Relaxed structures: P63/mmc Mg(10-10) on Pm-3m RbCaF3(100)

6 cells of Mg(10-10) on 5 of RbCaF3(100), with [1-210] along [011]; the film is strained by −0.1% and −0.1% in the plane and +0.2% along its normal. The learned potential PET-MAD placed the film on the substrate, for up to three pairs of terminations. DFT then relaxed up to 6 Å on each side of the interface, with the rest of the substrate held and the rest of the film rigid, and the same atoms of each slab alone.

The interface (Ca25F75Mg60Rb25), relaxed in r2SCAN+rVV10:
185
Lattice="4.4376 4.4376 0 -13.313 8.8753 0 0 0 48" pbc="T T F"
F -2.221 2.223 6.889
F 2.217 2.223 6.889
F -6.658 6.66 6.889
F -2.221 6.66 6.889
F -6.658 11.098 6.889
Rb -4.439 4.436 7.108
Rb -0.002 4.436 7.108
Rb 4.436 4.436 7.108
Rb -8.877 8.874 7.108
Rb -4.439 8.874 7.108
Ca -2.224 2.217 9.091
F -0.004 2.214 9.125
Ca 2.214 2.217 9.091
F -2.224 4.437 9.128
F 2.213 4.437 9.128
F -8.879 6.652 9.125
Ca -6.662 6.655 9.091
F -4.442 6.652 9.125
Ca -2.224 6.655 9.091
F -0.004 6.652 9.125
F -11.1 8.875 9.128
F -6.662 8.875 9.128
F -2.224 8.875 9.128
F -8.879 11.09 9.125
Ca -6.662 11.092 9.091
F -2.218 2.222 11.324
F 2.219 2.222 11.324
F -6.656 6.659 11.324
F -2.218 6.659 11.324
F -6.656 11.097 11.324
Rb -4.444 4.434 11.355
Rb -0.006 4.434 11.355
Rb 4.432 4.434 11.355
Rb -8.881 8.871 11.355
Rb -4.444 8.871 11.355
Ca -2.219 2.219 13.539
F 0 2.219 13.539
Ca 2.219 2.219 13.539
F -6.657 4.438 13.539
F -2.219 4.438 13.539
F 2.219 4.438 13.539
F -8.875 6.656 13.539
Ca -6.656 6.656 13.539
F -4.438 6.657 13.539
Ca -2.219 6.657 13.539
F 0 6.657 13.539
F -11.094 8.875 13.539
F -6.657 8.875 13.539
F -8.875 11.094 13.539
Ca -6.657 11.094 13.539
Rb 0 0 15.758
F -2.219 2.219 15.758
F 2.219 2.219 15.758
Rb -4.438 4.438 15.758
Rb 0 4.438 15.758
F -6.656 6.656 15.758
F -2.219 6.657 15.758
Rb -8.875 8.875 15.758
Rb -4.438 8.875 15.758
F -6.657 11.094 15.758
Ca -2.219 2.219 17.977
F 0 2.219 17.977
Ca 2.219 2.219 17.977
F -6.657 4.438 17.977
F -2.219 4.438 17.977
F 2.219 4.438 17.977
F -8.875 6.656 17.977
Ca -6.656 6.656 17.977
F -4.438 6.657 17.977
Ca -2.219 6.657 17.977
F 0 6.657 17.977
F -11.094 8.875 17.977
F -6.657 8.875 17.977
F -8.875 11.094 17.977
Ca -6.657 11.094 17.977
Rb 0 0 20.196
F -2.219 2.219 20.196
F 2.219 2.219 20.196
Rb -4.438 4.438 20.196
Rb 0 4.438 20.196
F -6.656 6.656 20.196
F -2.219 6.657 20.196
Rb -8.875 8.875 20.196
Rb -4.438 8.875 20.196
F -6.657 11.094 20.196
Ca -2.219 2.219 22.415
F 0 2.219 22.415
Ca 2.219 2.219 22.415
F -6.657 4.438 22.415
F -2.219 4.438 22.415
F 2.219 4.438 22.415
F -8.875 6.656 22.415
Ca -6.656 6.656 22.415
F -4.438 6.657 22.415
Ca -2.219 6.657 22.415
F 0 6.657 22.415
F -11.094 8.875 22.415
F -6.657 8.875 22.415
F -8.875 11.094 22.415
Ca -6.657 11.094 22.415
Rb -8.825 8.826 24.449
Rb -4.486 8.924 24.449
Rb -0.078 0.078 24.576
F 1.932 2.505 24.601
Rb -4.361 4.357 24.575
Rb -0.003 4.434 24.563
F -1.931 6.37 24.601
F -6.918 6.917 24.608
F -6.396 10.831 24.608
F -2.218 2.219 24.809
F -6.679 4.481 26.066
F -4.482 6.677 26.066
F -11.07 8.829 26.066
F -8.83 11.071 26.067
Ca -2.399 6.835 26.686
Ca -10.914 10.912 26.686
Ca -6.574 6.573 26.756
Ca -6.738 11.175 26.756
Ca -2.219 2.217 27.111
F 0.12 1.993 27.216
F 2.443 4.316 27.217
F -2.443 4.555 27.216
F -8.875 6.654 27.202
F -0.12 6.877 27.216
F -6.657 8.873 27.202
Mg -8.875 6.653 29.233
Mg -6.657 8.872 29.233
Mg 0.537 1.621 29.259
Mg 2.813 3.898 29.259
Mg -2.814 4.971 29.259
Mg -0.537 7.247 29.26
Mg -3.601 8.034 30.058
Mg -9.713 9.708 30.058
Mg -5.863 5.859 30.153
Mg -7.451 11.884 30.153
Mg 0 4.434 30.393
Mg -2.219 2.215 30.492
Mg -7.777 7.774 31.979
Mg -5.536 9.969 31.979
Mg -0.355 0.352 32.074
Mg 1.849 2.586 32.065
Mg -4.083 4.078 32.074
Mg -1.849 6.282 32.065
Mg -7.033 4.807 32.927
Mg -4.811 7.027 32.925
Mg -10.719 8.498 32.927
Mg -8.503 10.715 32.925
Mg -1.106 3.327 33.072
Mg 1.105 5.54 33.072
Mg 0.739 1.475 34.837
Mg 2.958 3.694 34.837
Mg -2.959 5.173 34.837
Mg -8.876 6.653 34.837
Mg -0.74 7.392 34.837
Mg -6.657 8.871 34.837
Mg -2.219 2.215 35.745
Mg -0.001 4.434 35.745
Mg -5.917 5.913 35.745
Mg -3.698 8.132 35.745
Mg -9.615 9.611 35.745
Mg -7.397 11.83 35.745
Mg -0.368 0.366 37.598
Mg 1.851 2.585 37.598
Mg -4.066 4.064 37.598
Mg -1.847 6.283 37.598
Mg -7.764 7.762 37.598
Mg -5.545 9.981 37.598
Mg -1.109 3.323 38.453
Mg -7.026 4.802 38.453
Mg 1.11 5.542 38.453
Mg -4.807 7.021 38.453
Mg -10.724 8.5 38.453
Mg -8.505 10.719 38.453
Mg 0.742 1.47 40.379
Mg 2.961 3.689 40.379
Mg -2.956 5.168 40.379
Mg -8.873 6.647 40.379
Mg -0.738 7.387 40.379
Mg -6.654 8.866 40.379
Mg -2.216 2.21 41.145
Mg 0.003 4.429 41.145
Mg -5.914 5.908 41.145
Mg -3.695 8.127 41.145
Mg -9.612 9.606 41.145
Mg -7.393 11.825 41.145

The strained slab of P63/mmc Mg(10-10) alone (Mg60), relaxed in r2SCAN+rVV10:
60
Lattice="4.4376 4.4376 0 -13.313 8.8753 0 0 0 25.6" pbc="T T F"
Mg 0.739 1.47 6.948
Mg 2.958 3.688 6.947
Mg -2.959 5.168 6.947
Mg -8.875 6.647 6.95
Mg -0.74 7.386 6.947
Mg -6.657 8.866 6.95
Mg -2.22 2.209 7.713
Mg -0.001 4.428 7.711
Mg -5.918 5.907 7.708
Mg -3.699 8.125 7.71
Mg -9.617 9.605 7.71
Mg -7.397 11.824 7.709
Mg -0.375 0.364 9.639
Mg 1.844 2.583 9.64
Mg -4.07 4.06 9.639
Mg -1.852 6.279 9.64
Mg -7.769 7.759 9.641
Mg -5.551 9.979 9.641
Mg -1.113 3.323 10.491
Mg -7.029 4.802 10.489
Mg 1.106 5.542 10.491
Mg -4.81 7.021 10.489
Mg -10.729 8.501 10.489
Mg -8.51 10.72 10.489
Mg 0.732 1.472 12.344
Mg 2.951 3.691 12.344
Mg -2.966 5.171 12.344
Mg -8.883 6.65 12.344
Mg -0.747 7.389 12.344
Mg -6.664 8.869 12.344
Mg -2.226 2.212 13.253
Mg -0.007 4.431 13.253
Mg -5.924 5.91 13.253
Mg -3.705 8.129 13.253
Mg -9.622 9.608 13.253
Mg -7.404 11.827 13.253
Mg -0.375 0.363 15.106
Mg 1.844 2.582 15.106
Mg -4.073 4.061 15.106
Mg -1.854 6.28 15.106
Mg -7.771 7.759 15.106
Mg -5.552 9.978 15.106
Mg -1.116 3.32 15.961
Mg -7.033 4.799 15.961
Mg 1.103 5.539 15.961
Mg -4.814 7.018 15.961
Mg -10.731 8.497 15.961
Mg -8.512 10.716 15.961
Mg 0.735 1.467 17.887
Mg 2.954 3.686 17.887
Mg -2.963 5.165 17.887
Mg -8.88 6.645 17.887
Mg -0.745 7.384 17.887
Mg -6.661 8.864 17.887
Mg -2.223 2.207 18.653
Mg -0.004 4.426 18.653
Mg -5.921 5.905 18.653
Mg -3.702 8.124 18.653
Mg -9.619 9.604 18.653
Mg -7.4 11.822 18.653
